Relaxed structures from a DFT study of the reaction P (adatom) + Si (top layer) → P (top layer) + Si (adatom) (incorporation of an adatom) on clean Si(001)-2×1, strained by −1.5% in its plane

They can include metastable forms and reference structures, such as a clean host or a free molecule. Learned potentials proposed many of the starting structures, and made any amorphous part.

A slab (H32PSi112, net moment 1 μB), relaxed in r2SCAN+rVV10 with the first 64 atoms held:
145
Lattice="15.1441 0 0 0 15.1441 0 0 0 22.5" pbc="T T F"
H 1.893 0.771 6
H 5.679 0.771 6
H 9.465 0.771 6
H 13.251 0.771 6
H 1.893 3.015 6
H 5.679 3.015 6
H 9.465 3.015 6
H 13.251 3.015 6
H 1.893 4.557 6
H 5.679 4.557 6
H 9.465 4.557 6
H 13.251 4.557 6
H 1.893 6.801 6
H 5.679 6.801 6
H 9.465 6.801 6
H 13.251 6.801 6
H 1.893 8.343 6
H 5.679 8.343 6
H 9.465 8.343 6
H 13.251 8.343 6
H 1.893 10.587 6
H 5.679 10.587 6
H 9.465 10.587 6
H 13.251 10.587 6
H 1.893 12.129 6
H 5.679 12.129 6
H 9.465 12.129 6
H 13.251 12.129 6
H 1.893 14.373 6
H 5.679 14.373 6
H 9.465 14.373 6
H 13.251 14.373 6
Si 1.893 1.893 6.98
Si 5.679 1.893 6.98
Si 9.465 1.893 6.98
Si 13.251 1.893 6.98
Si 1.893 5.679 6.98
Si 5.679 5.679 6.98
Si 9.465 5.679 6.98
Si 13.251 5.679 6.98
Si 1.893 9.465 6.98
Si 5.679 9.465 6.98
Si 9.465 9.465 6.98
Si 13.251 9.465 6.98
Si 1.893 13.251 6.98
Si 5.679 13.251 6.98
Si 9.465 13.251 6.98
Si 13.251 13.251 6.98
Si 0 1.893 8.354
Si 3.786 1.893 8.354
Si 7.572 1.893 8.354
Si 11.358 1.893 8.354
Si 0 5.679 8.354
Si 3.786 5.679 8.354
Si 7.572 5.679 8.354
Si 11.358 5.679 8.354
Si 0 9.465 8.354
Si 3.786 9.465 8.354
Si 7.572 9.465 8.354
Si 11.358 9.465 8.354
Si 0 13.251 8.354
Si 3.786 13.251 8.354
Si 7.572 13.251 8.354
Si 11.358 13.251 8.354
Si 3.846 0.001 9.724
Si 3.807 3.784 9.723
Si 7.529 3.793 9.742
Si 11.375 3.789 9.73
Si 15.078 3.787 9.73
Si 0.003 7.561 9.705
Si 3.848 7.57 9.721
Si 7.55 7.571 9.728
Si 11.4 7.574 9.727
Si 3.801 11.361 9.719
Si 7.508 11.359 9.726
Si 11.367 11.358 9.721
Si 15.103 11.37 9.702
Si 7.566 15.141 9.738
Si 11.413 15.141 9.736
Si 15.111 15.139 9.739
Si 1.868 3.781 10.998
Si 9.46 3.806 11.043
Si 1.923 7.569 11.003
Si 9.476 7.587 11.031
Si 1.867 11.361 11
Si 9.434 11.373 11.013
Si 1.916 15.142 11.001
Si 9.5 15.127 11.041
Si 13.295 7.536 11.136
Si 13.248 11.398 11.136
Si 5.704 0.003 11.188
Si 5.652 3.782 11.191
Si 13.216 3.778 11.204
Si 5.698 7.569 11.19
Si 5.639 11.368 11.182
Si 13.259 15.124 11.222
Si 1.891 1.891 12.346
Si 1.893 5.672 12.343
Si 1.876 9.466 12.342
Si 9.473 1.895 12.365
Si 9.46 5.714 12.401
Si 9.325 9.488 12.36
Si 13.361 9.468 12.445
Si 1.886 13.25 12.35
Si 9.479 13.232 12.401
Si 5.68 1.891 12.614
Si 13.24 1.885 12.63
Si 5.669 5.671 12.607
Si 13.262 5.686 12.615
Si 5.635 9.474 12.585
Si 5.671 13.259 12.604
Si 13.217 13.219 12.655
Si 11.346 9.468 13.573
Si 3.688 1.784 13.888
Si 11.257 1.754 13.923
Si 0.096 1.998 13.889
Si 7.672 1.983 13.891
Si 0.102 5.553 13.888
Si 7.65 5.589 13.89
Si 3.684 5.793 13.889
Si 11.295 5.768 13.944
Si 3.666 9.361 13.877
Si 0.082 9.578 13.887
Si 7.574 9.595 13.9
Si 0.087 13.127 13.892
Si 7.643 13.123 13.891
Si 3.686 13.367 13.889
Si 11.228 13.206 13.982
Si 2.794 3.788 14.63
Si 0.975 7.569 14.617
Si 2.783 11.366 14.626
Si 0.981 15.133 14.629
Si 8.548 15.113 14.636
Si 10.342 3.759 14.679
Si 8.1 7.598 14.973
Si 10.434 7.728 14.966
Si 10.301 11.218 14.955
Si 3.196 0.002 15.384
Si 0.577 3.777 15.393
Si 8.124 3.785 15.36
Si 3.188 7.582 15.379
Si 0.565 11.353 15.394
Si 7.987 11.354 15.429
Si 10.753 15.086 15.385
P 11.534 9.508 15.832

A slab (H32PSi112, net moment 1 μB), relaxed in r2SCAN+rVV10 with the first 64 atoms held:
145
Lattice="15.1441 0 0 0 15.1441 0 0 0 22.5" pbc="T T F"
H 1.893 0.771 6
H 5.679 0.771 6
H 9.465 0.771 6
H 13.251 0.771 6
H 1.893 3.015 6
H 5.679 3.015 6
H 9.465 3.015 6
H 13.251 3.015 6
H 1.893 4.557 6
H 5.679 4.557 6
H 9.465 4.557 6
H 13.251 4.557 6
H 1.893 6.801 6
H 5.679 6.801 6
H 9.465 6.801 6
H 13.251 6.801 6
H 1.893 8.343 6
H 5.679 8.343 6
H 9.465 8.343 6
H 13.251 8.343 6
H 1.893 10.587 6
H 5.679 10.587 6
H 9.465 10.587 6
H 13.251 10.587 6
H 1.893 12.129 6
H 5.679 12.129 6
H 9.465 12.129 6
H 13.251 12.129 6
H 1.893 14.373 6
H 5.679 14.373 6
H 9.465 14.373 6
H 13.251 14.373 6
Si 1.893 1.893 6.98
Si 5.679 1.893 6.98
Si 9.465 1.893 6.98
Si 13.251 1.893 6.98
Si 1.893 5.679 6.98
Si 5.679 5.679 6.98
Si 9.465 5.679 6.98
Si 13.251 5.679 6.98
Si 1.893 9.465 6.98
Si 5.679 9.465 6.98
Si 9.465 9.465 6.98
Si 13.251 9.465 6.98
Si 1.893 13.251 6.98
Si 5.679 13.251 6.98
Si 9.465 13.251 6.98
Si 13.251 13.251 6.98
Si 0 1.893 8.354
Si 3.786 1.893 8.354
Si 7.572 1.893 8.354
Si 11.358 1.893 8.354
Si 0 5.679 8.354
Si 3.786 5.679 8.354
Si 7.572 5.679 8.354
Si 11.358 5.679 8.354
Si 0 9.465 8.354
Si 3.786 9.465 8.354
Si 7.572 9.465 8.354
Si 11.358 9.465 8.354
Si 0 13.251 8.354
Si 3.786 13.251 8.354
Si 7.572 13.251 8.354
Si 11.358 13.251 8.354
Si 3.804 0.002 9.73
Si 7.506 0 9.73
Si 15.101 0.007 9.742
Si 3.826 3.788 9.727
Si 7.574 3.775 9.705
Si 11.42 3.784 9.721
Si 15.122 3.785 9.728
Si 3.796 7.572 9.721
Si 7.531 7.584 9.702
Si 11.373 7.574 9.719
Si 15.081 7.572 9.726
Si 3.84 11.355 9.736
Si 7.539 11.354 9.739
Si 11.417 11.359 9.723
Si 15.138 11.355 9.738
Si 11.379 15.142 9.723
Si 1.889 0.02 11.043
Si 1.903 3.801 11.031
Si 9.494 3.783 11.002
Si 1.864 7.585 11.013
Si 9.439 7.574 10.999
Si 1.927 11.34 11.042
Si 9.488 11.355 11.001
Si 9.44 15.139 10.997
Si 5.721 3.75 11.136
Si 5.676 7.613 11.136
Si 13.27 3.783 11.19
Si 13.211 7.581 11.182
Si 5.686 11.339 11.222
Si 13.276 11.361 11.188
Si 5.643 15.136 11.204
Si 13.224 15.14 11.191
Si 9.465 1.886 12.342
Si 9.447 5.68 12.342
Si 9.457 9.463 12.349
Si 9.462 13.249 12.346
Si 1.886 1.927 12.402
Si 1.75 5.701 12.362
Si 5.788 5.682 12.446
Si 1.906 9.444 12.401
Si 1.899 13.253 12.364
Si 5.688 1.901 12.615
Si 13.241 1.885 12.607
Si 13.207 5.688 12.586
Si 13.243 9.472 12.603
Si 5.667 13.243 12.63
Si 13.252 13.249 12.613
Si 5.644 9.433 12.655
Si 3.772 5.685 13.574
Si 0.078 1.809 13.89
Si 7.674 1.77 13.886
Si 3.721 1.985 13.944
Si 11.255 2.007 13.888
Si 11.238 5.573 13.878
Si 0.002 5.806 13.902
Si 7.652 5.794 13.888
Si 0.07 9.337 13.891
Si 7.659 9.343 13.891
Si 11.257 9.579 13.888
Si 3.683 13.113 13.923
Si 11.26 13.14 13.888
Si 0.098 13.342 13.891
Si 7.667 13.358 13.89
Si 3.655 9.42 13.982
Si 10.366 0.001 14.629
Si 8.546 3.785 14.616
Si 10.354 7.579 14.626
Si 0.971 11.328 14.637
Si 8.554 11.349 14.629
Si 2.767 15.12 14.677
Si 0.523 3.813 14.986
Si 2.858 3.944 14.967
Si 2.727 7.433 14.956
Si 0.551 0.002 15.357
Si 10.759 3.794 15.379
Si 0.413 7.568 15.429
Si 8.136 7.569 15.395
Si 3.178 11.301 15.382
Si 10.77 11.359 15.384
Si 8.15 15.138 15.392
P 3.961 5.722 15.832

A slab (H32PSi112, net moment 1 μB), relaxed in r2SCAN+rVV10 with the first 64 atoms held:
145
Lattice="15.1441 0 0 0 15.1441 0 0 0 22.5" pbc="T T F"
H 1.893 0.771 6
H 5.679 0.771 6
H 9.465 0.771 6
H 13.251 0.771 6
H 1.893 3.015 6
H 5.679 3.015 6
H 9.465 3.015 6
H 13.251 3.015 6
H 1.893 4.557 6
H 5.679 4.557 6
H 9.465 4.557 6
H 13.251 4.557 6
H 1.893 6.801 6
H 5.679 6.801 6
H 9.465 6.801 6
H 13.251 6.801 6
H 1.893 8.343 6
H 5.679 8.343 6
H 9.465 8.343 6
H 13.251 8.343 6
H 1.893 10.587 6
H 5.679 10.587 6
H 9.465 10.587 6
H 13.251 10.587 6
H 1.893 12.129 6
H 5.679 12.129 6
H 9.465 12.129 6
H 13.251 12.129 6
H 1.893 14.373 6
H 5.679 14.373 6
H 9.465 14.373 6
H 13.251 14.373 6
Si 1.893 1.893 6.98
Si 5.679 1.893 6.98
Si 9.465 1.893 6.98
Si 13.251 1.893 6.98
Si 1.893 5.679 6.98
Si 5.679 5.679 6.98
Si 9.465 5.679 6.98
Si 13.251 5.679 6.98
Si 1.893 9.465 6.98
Si 5.679 9.465 6.98
Si 9.465 9.465 6.98
Si 13.251 9.465 6.98
Si 1.893 13.251 6.98
Si 5.679 13.251 6.98
Si 9.465 13.251 6.98
Si 13.251 13.251 6.98
Si 0 1.893 8.354
Si 3.786 1.893 8.354
Si 7.572 1.893 8.354
Si 11.358 1.893 8.354
Si 0 5.679 8.354
Si 3.786 5.679 8.354
Si 7.572 5.679 8.354
Si 11.358 5.679 8.354
Si 0 9.465 8.354
Si 3.786 9.465 8.354
Si 7.572 9.465 8.354
Si 11.358 9.465 8.354
Si 0 13.251 8.354
Si 3.786 13.251 8.354
Si 7.572 13.251 8.354
Si 11.358 13.251 8.354
Si 3.853 -0.001 9.73
Si 15.124 0.002 9.723
Si 3.819 3.791 9.739
Si 7.518 3.79 9.735
Si 11.364 3.79 9.738
Si 15.085 3.785 9.723
Si 3.828 7.56 9.702
Si 7.563 7.573 9.722
Si 11.422 7.572 9.726
Si 15.13 7.57 9.719
Si 3.784 11.369 9.705
Si 7.532 11.356 9.728
Si 11.38 11.359 9.728
Si 15.082 11.36 9.721
Si 7.554 15.141 9.73
Si 11.401 15.137 9.742
Si 1.919 0.005 10.998
Si 1.87 3.788 11.001
Si 9.431 3.803 11.042
Si 1.919 7.57 11
Si 9.497 7.559 11.014
Si 9.456 11.343 11.033
Si 1.864 11.361 11.003
Si 9.47 15.123 11.042
Si 5.682 7.532 11.136
Si 5.637 11.394 11.136
Si 5.715 0.008 11.205
Si 13.278 0.004 11.191
Si 5.672 3.805 11.222
Si 13.227 3.784 11.187
Si 13.292 7.563 11.182
Si 13.232 11.361 11.19
Si 1.896 1.895 12.346
Si 1.901 5.681 12.35
Si 1.91 9.465 12.342
Si 1.893 13.258 12.343
Si 9.458 1.89 12.364
Si 9.451 5.699 12.401
Si 9.604 9.443 12.363
Si 5.569 9.462 12.446
Si 9.469 13.217 12.404
Si 5.691 1.901 12.63
Si 13.251 1.895 12.612
Si 13.259 5.672 12.603
Si 13.294 9.456 12.586
Si 5.669 13.243 12.616
Si 13.261 13.259 12.607
Si 5.714 5.711 12.655
Si 7.584 9.459 13.576
Si 3.691 1.788 13.89
Si 11.259 1.804 13.89
Si 0.098 2.003 13.888
Si 7.674 2.031 13.923
Si 0.1 5.564 13.888
Si 3.7 5.802 13.891
Si 11.288 5.808 13.892
Si 11.355 9.338 13.902
Si 3.705 9.352 13.888
Si 0.119 9.57 13.878
Si 0.102 13.136 13.889
Si 7.635 13.158 13.947
Si 11.28 13.341 13.89
Si 3.684 13.375 13.887
Si 7.702 5.724 13.983
Si 0.991 -0.001 14.629
Si 2.802 3.796 14.627
Si 10.384 3.818 14.635
Si 1.003 7.565 14.625
Si 2.811 11.361 14.617
Si 8.589 0.024 14.676
Si 8.629 7.711 14.954
Si 8.503 11.2 14.968
Si 10.837 11.333 14.981
Si 3.207 0.008 15.392
Si 10.806 0.001 15.358
Si 0.588 3.785 15.384
Si 8.177 3.843 15.385
Si 3.221 7.577 15.394
Si 10.944 7.577 15.43
Si 0.598 11.349 15.38
P 7.398 9.424 15.834

A slab (H32PSi112, net moment 1 μB), relaxed in r2SCAN+rVV10 with the first 64 atoms held:
145
Lattice="15.1441 0 0 0 15.1441 0 0 0 22.5" pbc="T T F"
H 1.893 0.771 6
H 5.679 0.771 6
H 9.465 0.771 6
H 13.251 0.771 6
H 1.893 3.015 6
H 5.679 3.015 6
H 9.465 3.015 6
H 13.251 3.015 6
H 1.893 4.557 6
H 5.679 4.557 6
H 9.465 4.557 6
H 13.251 4.557 6
H 1.893 6.801 6
H 5.679 6.801 6
H 9.465 6.801 6
H 13.251 6.801 6
H 1.893 8.343 6
H 5.679 8.343 6
H 9.465 8.343 6
H 13.251 8.343 6
H 1.893 10.587 6
H 5.679 10.587 6
H 9.465 10.587 6
H 13.251 10.587 6
H 1.893 12.129 6
H 5.679 12.129 6
H 9.465 12.129 6
H 13.251 12.129 6
H 1.893 14.373 6
H 5.679 14.373 6
H 9.465 14.373 6
H 13.251 14.373 6
Si 1.893 1.893 6.98
Si 5.679 1.893 6.98
Si 9.465 1.893 6.98
Si 13.251 1.893 6.98
Si 1.893 5.679 6.98
Si 5.679 5.679 6.98
Si 9.465 5.679 6.98
Si 13.251 5.679 6.98
Si 1.893 9.465 6.98
Si 5.679 9.465 6.98
Si 9.465 9.465 6.98
Si 13.251 9.465 6.98
Si 1.893 13.251 6.98
Si 5.679 13.251 6.98
Si 9.465 13.251 6.98
Si 13.251 13.251 6.98
Si 0 1.893 8.354
Si 3.786 1.893 8.354
Si 7.572 1.893 8.354
Si 11.358 1.893 8.354
Si 0 5.679 8.354
Si 3.786 5.679 8.354
Si 7.572 5.679 8.354
Si 11.358 5.679 8.354
Si 0 9.465 8.354
Si 3.786 9.465 8.354
Si 7.572 9.465 8.354
Si 11.358 9.465 8.354
Si 0 13.251 8.354
Si 3.786 13.251 8.354
Si 7.572 13.251 8.354
Si 11.358 13.251 8.354
Si 7.518 0.003 9.733
Si 11.37 0.002 9.73
Si 3.851 3.786 9.726
Si 7.554 3.785 9.728
Si 11.408 3.785 9.73
Si 15.127 3.787 9.725
Si 3.807 7.572 9.725
Si 7.51 7.573 9.723
Si 11.38 7.575 9.719
Si 15.086 7.573 9.723
Si 3.848 11.357 9.725
Si 7.555 11.358 9.727
Si 11.42 11.358 9.727
Si 15.124 11.358 9.729
Si 3.802 15.141 9.72
Si 15.087 15.14 9.718
Si 9.442 0.022 11.032
Si 1.921 3.787 11.001
Si 9.484 3.789 11.021
Si 1.868 7.571 11
Si 9.444 7.586 10.99
Si 1.92 11.357 11.002
Si 9.492 11.366 11.006
Si 1.867 15.14 10.999
Si 5.707 3.781 11.197
Si 13.274 3.786 11.186
Si 5.652 7.566 11.194
Si 13.226 7.579 11.185
Si 5.706 11.351 11.192
Si 13.276 11.356 11.2
Si 5.646 15.132 11.182
Si 13.23 15.125 11.175
Si 1.895 1.89 12.341
Si 1.897 5.68 12.347
Si 9.432 5.701 12.333
Si 1.892 9.463 12.346
Si 1.89 13.25 12.347
Si 9.437 1.923 12.404
Si 9.457 9.47 12.35
Si 9.461 13.258 12.356
Si 5.67 1.871 12.598
Si 13.285 1.874 12.575
Si 5.691 5.677 12.617
Si 13.266 5.685 12.598
Si 5.679 9.459 12.613
Si 13.246 9.461 12.621
Si 5.674 13.243 12.606
Si 13.244 13.25 12.621
Si 11.257 5.683 13.845
Si 0.105 1.77 13.884
Si 7.629 1.785 13.906
Si 11.319 1.899 13.867
Si 3.689 1.997 13.88
Si 3.696 5.563 13.888
Si 0.101 5.793 13.891
Si 7.691 5.775 13.888
Si 0.097 9.348 13.891
Si 7.662 9.342 13.902
Si 3.688 9.573 13.888
Si 11.253 9.586 13.898
Si 3.688 13.134 13.889
Si 11.253 13.134 13.905
Si 0.094 13.361 13.891
Si 7.657 13.353 13.889
Si 0.988 3.781 14.622
Si 2.801 7.566 14.632
Si 8.553 11.35 14.629
Si 0.989 11.355 14.628
Si 2.795 15.139 14.627
Si 10.299 7.622 14.655
Si 10.32 15.11 14.664
Si 8.173 3.774 15.004
Si 10.638 3.781 15.049
Si 3.203 3.779 15.378
Si 0.585 7.57 15.393
Si 8.097 7.557 15.414
Si 3.203 11.354 15.387
Si 10.767 11.357 15.399
Si 0.58 15.139 15.392
Si 8.108 15.137 15.387
P 9.392 3.455 16.799

A slab (H32PSi112, net moment 1 μB), relaxed in r2SCAN+rVV10 with the first 64 atoms held:
145
Lattice="15.1441 0 0 0 15.1441 0 0 0 22.5" pbc="T T F"
H 1.893 0.771 6
H 5.679 0.771 6
H 9.465 0.771 6
H 13.251 0.771 6
H 1.893 3.015 6
H 5.679 3.015 6
H 9.465 3.015 6
H 13.251 3.015 6
H 1.893 4.557 6
H 5.679 4.557 6
H 9.465 4.557 6
H 13.251 4.557 6
H 1.893 6.801 6
H 5.679 6.801 6
H 9.465 6.801 6
H 13.251 6.801 6
H 1.893 8.343 6
H 5.679 8.343 6
H 9.465 8.343 6
H 13.251 8.343 6
H 1.893 10.587 6
H 5.679 10.587 6
H 9.465 10.587 6
H 13.251 10.587 6
H 1.893 12.129 6
H 5.679 12.129 6
H 9.465 12.129 6
H 13.251 12.129 6
H 1.893 14.373 6
H 5.679 14.373 6
H 9.465 14.373 6
H 13.251 14.373 6
Si 1.893 1.893 6.98
Si 5.679 1.893 6.98
Si 9.465 1.893 6.98
Si 13.251 1.893 6.98
Si 1.893 5.679 6.98
Si 5.679 5.679 6.98
Si 9.465 5.679 6.98
Si 13.251 5.679 6.98
Si 1.893 9.465 6.98
Si 5.679 9.465 6.98
Si 9.465 9.465 6.98
Si 13.251 9.465 6.98
Si 1.893 13.251 6.98
Si 5.679 13.251 6.98
Si 9.465 13.251 6.98
Si 13.251 13.251 6.98
Si 0 1.893 8.354
Si 3.786 1.893 8.354
Si 7.572 1.893 8.354
Si 11.358 1.893 8.354
Si 0 5.679 8.354
Si 3.786 5.679 8.354
Si 7.572 5.679 8.354
Si 11.358 5.679 8.354
Si 0 9.465 8.354
Si 3.786 9.465 8.354
Si 7.572 9.465 8.354
Si 11.358 9.465 8.354
Si 0 13.251 8.354
Si 3.786 13.251 8.354
Si 7.572 13.251 8.354
Si 11.358 13.251 8.354
Si 7.567 0.005 9.739
Si 11.408 0.003 9.739
Si 15.108 0.002 9.737
Si 3.811 3.788 9.727
Si 7.519 3.785 9.728
Si 11.376 3.784 9.72
Si 15.104 3.774 9.706
Si 3.836 7.575 9.715
Si 7.544 7.575 9.718
Si 11.417 7.571 9.712
Si 15.142 7.582 9.71
Si 3.81 11.356 9.732
Si 7.521 11.353 9.739
Si 11.374 11.358 9.73
Si 15.072 11.354 9.735
Si 3.841 15.141 9.721
Si 1.873 3.785 11.002
Si 9.446 3.783 11.013
Si 1.919 7.573 11.007
Si 9.486 7.581 10.984
Si 1.864 11.358 11.002
Si 9.452 11.358 11.032
Si 1.912 15.142 10.999
Si 9.495 0.03 11.053
Si 13.249 3.743 11.143
Si 13.292 7.595 11.146
Si 13.258 0.007 11.222
Si 5.66 3.793 11.196
Si 5.685 7.586 11.172
Si 5.659 11.35 11.209
Si 13.206 11.346 11.216
Si 5.7 15.133 11.182
Si 1.887 1.891 12.344
Si 1.875 5.677 12.349
Si 9.407 5.693 12.314
Si 1.886 13.251 12.346
Si 9.514 1.935 12.414
Si 9.459 9.445 12.355
Si 1.885 9.468 12.351
Si 9.463 13.258 12.374
Si 13.322 5.668 12.463
Si 5.648 1.883 12.589
Si 5.638 5.707 12.594
Si 5.679 9.449 12.628
Si 13.228 9.434 12.637
Si 13.236 13.246 12.633
Si 5.676 13.25 12.62
Si 13.226 1.908 12.651
Si 11.325 5.68 13.642
Si 7.642 5.795 13.826
Si 3.677 1.775 13.89
Si 7.63 1.94 13.856
Si 0.094 2.007 13.886
Si 0.064 5.563 13.88
Si 3.667 5.798 13.892
Si 3.68 9.343 13.899
Si 11.23 9.336 13.944
Si 7.703 9.45 13.872
Si 0.085 9.575 13.89
Si 0.092 13.136 13.894
Si 7.661 13.122 13.91
Si 3.681 13.361 13.889
Si 11.249 13.355 13.926
Si 11.256 1.917 14.003
Si 0.983 0 14.631
Si 2.786 3.785 14.622
Si 0.957 7.562 14.628
Si 2.794 11.352 14.631
Si 10.319 11.351 14.672
Si 8.577 15.122 14.67
Si 8.244 3.871 15.014
Si 10.598 3.929 15.115
Si 10.375 7.415 15.074
P 8.07 7.587 15.165
Si 8.106 11.284 15.342
Si 10.783 0.028 15.384
Si 0.566 3.789 15.381
Si 3.171 7.566 15.398
Si 0.577 11.354 15.389
Si 3.198 15.14 15.39
Si 11.767 5.785 16.003

A slab (H32PSi112, net moment 1 μB), relaxed in r2SCAN+rVV10 with the first 64 atoms held:
145
Lattice="15.1441 0 0 0 15.1441 0 0 0 22.5" pbc="T T F"
H 1.893 0.771 6
H 5.679 0.771 6
H 9.465 0.771 6
H 13.251 0.771 6
H 1.893 3.015 6
H 5.679 3.015 6
H 9.465 3.015 6
H 13.251 3.015 6
H 1.893 4.557 6
H 5.679 4.557 6
H 9.465 4.557 6
H 13.251 4.557 6
H 1.893 6.801 6
H 5.679 6.801 6
H 9.465 6.801 6
H 13.251 6.801 6
H 1.893 8.343 6
H 5.679 8.343 6
H 9.465 8.343 6
H 13.251 8.343 6
H 1.893 10.587 6
H 5.679 10.587 6
H 9.465 10.587 6
H 13.251 10.587 6
H 1.893 12.129 6
H 5.679 12.129 6
H 9.465 12.129 6
H 13.251 12.129 6
H 1.893 14.373 6
H 5.679 14.373 6
H 9.465 14.373 6
H 13.251 14.373 6
Si 1.893 1.893 6.98
Si 5.679 1.893 6.98
Si 9.465 1.893 6.98
Si 13.251 1.893 6.98
Si 1.893 5.679 6.98
Si 5.679 5.679 6.98
Si 9.465 5.679 6.98
Si 13.251 5.679 6.98
Si 1.893 9.465 6.98
Si 5.679 9.465 6.98
Si 9.465 9.465 6.98
Si 13.251 9.465 6.98
Si 1.893 13.251 6.98
Si 5.679 13.251 6.98
Si 9.465 13.251 6.98
Si 13.251 13.251 6.98
Si 0 1.893 8.354
Si 3.786 1.893 8.354
Si 7.572 1.893 8.354
Si 11.358 1.893 8.354
Si 0 5.679 8.354
Si 3.786 5.679 8.354
Si 7.572 5.679 8.354
Si 11.358 5.679 8.354
Si 0 9.465 8.354
Si 3.786 9.465 8.354
Si 7.572 9.465 8.354
Si 11.358 9.465 8.354
Si 0 13.251 8.354
Si 3.786 13.251 8.354
Si 7.572 13.251 8.354
Si 11.358 13.251 8.354
Si 3.807 0.001 9.725
Si 3.845 3.787 9.727
Si 7.559 3.79 9.733
Si 11.415 3.788 9.735
Si 15.108 3.791 9.74
Si 3.795 7.57 9.718
Si 7.512 7.571 9.72
Si 11.385 7.571 9.71
Si 15.101 7.56 9.706
Si -0.001 11.368 9.71
Si 3.849 11.358 9.725
Si 7.55 11.362 9.726
Si 11.406 11.359 9.725
Si 7.529 15.137 9.744
Si 11.371 15.141 9.735
Si 15.075 15.142 9.732
Si 1.866 0.003 10.999
Si 1.913 3.789 11.002
Si 9.492 3.793 11.028
Si 1.866 7.572 11.005
Si 9.45 7.569 10.982
Si 1.922 11.359 11.005
Si 9.478 11.367 11.015
Si 13.248 7.537 11.145
Si 13.292 11.39 11.147
Si 9.456 15.119 11.051
Si 5.653 0.001 11.195
Si 13.212 -0.001 11.209
Si 5.706 3.787 11.195
Si 13.256 3.805 11.229
Si 5.64 7.566 11.171
Si 5.703 11.358 11.196
Si 1.888 1.895 12.346
Si 9.407 9.456 12.313
Si 1.889 13.256 12.345
Si 9.468 1.893 12.362
Si 1.885 5.679 12.352
Si 9.508 5.704 12.352
Si 1.874 9.466 12.351
Si 9.464 13.217 12.418
Si 13.323 9.461 12.465
Si 5.678 1.896 12.618
Si 13.24 1.895 12.631
Si 5.661 5.689 12.606
Si 5.638 9.444 12.592
Si 13.244 13.239 12.63
Si 5.67 13.254 12.615
Si 13.211 5.711 12.663
Si 11.324 9.45 13.64
Si 7.683 5.804 13.829
Si 7.643 9.373 13.821
Si 0.095 1.782 13.892
Si 7.672 1.811 13.894
Si 3.684 2.005 13.889
Si 11.249 1.997 13.914
Si 3.68 5.568 13.898
Si 0.085 5.8 13.896
Si 0.063 9.351 13.886
Si 3.668 9.572 13.889
Si 3.681 13.133 13.891
Si 7.65 13.309 13.9
Si 0.096 13.367 13.887
Si 11.204 5.702 13.979
Si 11.281 13.116 13.975
Si 0.981 3.793 14.632
Si 2.773 7.57 14.63
Si 0.965 11.352 14.623
Si 2.795 15.141 14.629
Si 8.568 3.816 14.67
Si 10.34 15.133 14.675
Si 8.175 11.315 14.995
Si 10.434 7.699 15.051
Si 10.523 11.177 15.131
P 8.116 7.591 15.176
Si 0.581 0.001 15.391
Si 3.197 3.783 15.39
Si 10.773 3.816 15.371
Si 0.556 7.581 15.394
Si 3.182 11.351 15.388
Si 8.123 15.137 15.35
Si 11.766 9.38 16.005
